Relaxed surfaces of La2PdAu (Amm2)

Miller indices refer to the conventional cell with roughly a = 4.7 Å, b = 4.0 Å, c = 11.2 Å. A slab's termination, or an adsorbate's site, needn't be the most stable one. Unless it was free, the lattice is the bulk crystal's, which may come from another functional.

A (001) slab (2 Au, 4 La and 2 Pd atoms), relaxed in RPBE with the first 4 atoms held:
8
Lattice="4.0654 0 0 0 4.8278 0 0 0 24.4184" pbc="T T F"
La 0 0 6.686
Au 2.033 2.414 7.166
Pd 2.033 0 9.112
La 0 2.414 9.649
La 2.033 0 12.282
Au 0 2.414 12.865
Pd 0 0 14.672
La 2.033 2.414 15.314

A (001) slab with N added as an adsorbate (4 Au, 8 La, 1 N and 4 Pd atoms), relaxed in RPBE with the first 8 atoms held:
17
Lattice="4.0654 4.8278 0 -4.0654 4.8278 0 0 0 24.4184" pbc="T T F"
La 0 0 6.686
La 0 4.828 6.686
Au -2.033 2.414 7.166
Au 2.033 2.414 7.166
Pd -2.033 4.828 9.112
Pd 2.033 4.828 9.112
La 0 2.414 9.649
La 0 7.242 9.649
La 1.995 4.828 12.293
La -2.016 4.828 12.437
Au -0.005 2.37 12.892
Au -0.005 7.286 12.892
N -1.774 4.828 14.812
Pd 0.44 4.828 14.779
Pd 3.426 4.828 14.779
La -2.102 2.695 15.483
La -2.102 6.96 15.483

A (001) slab with N added as an adsorbate (4 Au, 8 La, 1 N and 4 Pd atoms), relaxed in RPBE with the first 8 atoms held:
17
Lattice="4.0654 4.8278 0 -4.0654 4.8278 0 0 0 24.4184" pbc="T T F"
La 0 0 6.686
La 0 4.828 6.686
Au -2.033 2.414 7.166
Au 2.033 2.414 7.166
Pd -2.033 4.828 9.112
Pd 2.033 4.828 9.112
La 0 2.414 9.649
La 0 7.242 9.649
La 2.033 4.829 12.29
La -2.033 4.829 12.442
Au 0 2.415 12.889
Au 0 7.243 12.889
Pd 0.452 4.829 14.745
Pd 3.613 4.829 14.745
N -2.033 4.827 14.824
La -2.033 2.664 15.471
La -2.033 6.99 15.472

A (001) slab with N added as an adsorbate (4 Au, 8 La, 1 N and 4 Pd atoms), relaxed in RPBE with the first 8 atoms held:
17
Lattice="4.0654 4.8278 0 -4.0654 4.8278 0 0 0 24.4184" pbc="T T F"
La 0 0 6.686
La 0 4.828 6.686
Au -2.033 2.414 7.166
Au 2.033 2.414 7.166
Pd -2.033 4.828 9.112
Pd 2.033 4.828 9.112
La 0 2.414 9.649
La 0 7.242 9.649
La -2.044 4.749 12.342
La 2.04 4.749 12.342
Au -0.002 2.327 12.798
Au -0.002 7.119 12.878
Pd -0.003 9.541 14.587
Pd -0.004 4.877 14.652
La -1.89 2.321 15.576
La 1.884 2.322 15.576
N -0.004 3.294 16.08

A (001) slab (4 Au, 8 La and 4 Pd atoms), relaxed in RPBE with the first 8 atoms held:
16
Lattice="4.0654 4.8278 0 -4.0654 4.8278 0 0 0 24.4184" pbc="T T F"
La 0 0 6.686
La 0 4.828 6.686
Au -2.033 2.414 7.166
Au 2.033 2.414 7.166
Pd -2.033 4.828 9.112
Pd 2.033 4.828 9.112
La 0 2.414 9.649
La 0 7.242 9.649
La -2.049 4.828 12.276
La 2.017 4.828 12.279
Au -0.017 2.413 12.858
Au -0.017 7.242 12.858
Pd -0.01 4.828 14.668
Pd 4.029 4.828 14.671
La 2.011 2.408 15.295
La 2.011 7.247 15.295
